Relaxed structures: Mo(110) on Ti-ended Ti3AlC2(0001) (312 MAX structure)

The metal film is strained to fit the substrate, and the learned potential PET-MAD placed it. DFT then relaxed the substrate's upper half and the film's two nearest planes, with the rest of the film rigid.

The substrate's slab alone (10 Al, 20 C and 30 Ti atoms), relaxed in r2SCAN+rVV10:
60
Lattice="4.5959 -2.6534 0 1.532 7.9603 0 0 0 36.5716" pbc="T T F"
Al 0 0 5.5
Al 3.064 0 5.5
Al 1.532 2.653 5.5
Al 4.596 2.653 5.5
Al 3.064 5.307 5.5
Ti 3.064 -1.769 7.735
Ti 1.532 0.884 7.735
Ti 4.596 0.884 7.735
Ti 3.064 3.538 7.735
Ti 1.532 6.191 7.735
C 1.532 -0.884 8.824
C 4.596 -0.884 8.824
C 3.064 1.769 8.824
C 1.532 4.423 8.824
C 4.596 4.423 8.824
Ti 0 0 10.104
Ti 3.064 0 10.104
Ti 1.532 2.653 10.104
Ti 4.596 2.653 10.104
Ti 3.064 5.307 10.104
C 3.064 -1.769 11.401
C 1.532 0.884 11.401
C 4.596 0.884 11.401
C 3.064 3.538 11.401
C 1.532 6.191 11.401
Ti 1.532 -0.884 12.473
Ti 4.596 -0.884 12.473
Ti 3.064 1.769 12.473
Ti 1.532 4.423 12.473
Ti 4.596 4.423 12.473
Al 0 0 14.757
Al 3.064 0 14.757
Al 1.532 2.653 14.757
Al 4.596 2.653 14.757
Al 3.064 5.307 14.757
Ti 1.532 -0.884 17.043
Ti 4.596 -0.884 17.043
Ti 3.064 1.769 17.043
Ti 1.532 4.423 17.043
Ti 4.596 4.423 17.043
C 3.064 -1.769 18.118
C 1.532 0.885 18.118
C 4.596 0.885 18.118
C 3.064 3.538 18.118
C 1.532 6.192 18.118
Ti 0 0 19.396
Ti 3.064 0 19.396
Ti 1.532 2.654 19.396
Ti 4.596 2.654 19.396
Ti 3.064 5.307 19.396
C 1.532 -0.884 20.725
C 4.596 -0.884 20.725
C 3.064 1.769 20.725
C 1.532 4.423 20.725
C 4.596 4.423 20.725
Ti 3.064 -1.769 21.748
Ti 1.532 0.884 21.748
Ti 4.596 0.884 21.748
Ti 3.064 3.538 21.748
Ti 1.532 6.191 21.748

The strained film alone (24 Mo atoms), relaxed in r2SCAN+rVV10:
24
Lattice="4.5959 -2.6534 0 1.532 7.9603 0 0 0 36.5716" pbc="T T F"
Mo 2.883 -1.299 23.98
Mo 0.585 0.028 23.98
Mo 3.393 1.354 23.98
Mo 1.095 2.681 23.98
Mo 3.904 4.008 23.98
Mo 1.606 5.334 23.98
Mo 4.289 -0.633 26.162
Mo 1.991 0.693 26.162
Mo 4.8 2.02 26.162
Mo 2.502 3.347 26.162
Mo 5.311 4.674 26.162
Mo 3.013 6 26.162
Mo 2.882 -1.297 28.437
Mo 0.584 0.03 28.437
Mo 3.392 1.357 28.437
Mo 1.094 2.683 28.437
Mo 3.903 4.01 28.437
Mo 1.605 5.337 28.437
Mo 4.286 -0.634 30.66
Mo 1.988 0.693 30.66
Mo 4.797 2.02 30.66
Mo 2.499 3.347 30.66
Mo 5.307 4.673 30.66
Mo 3.009 6 30.66
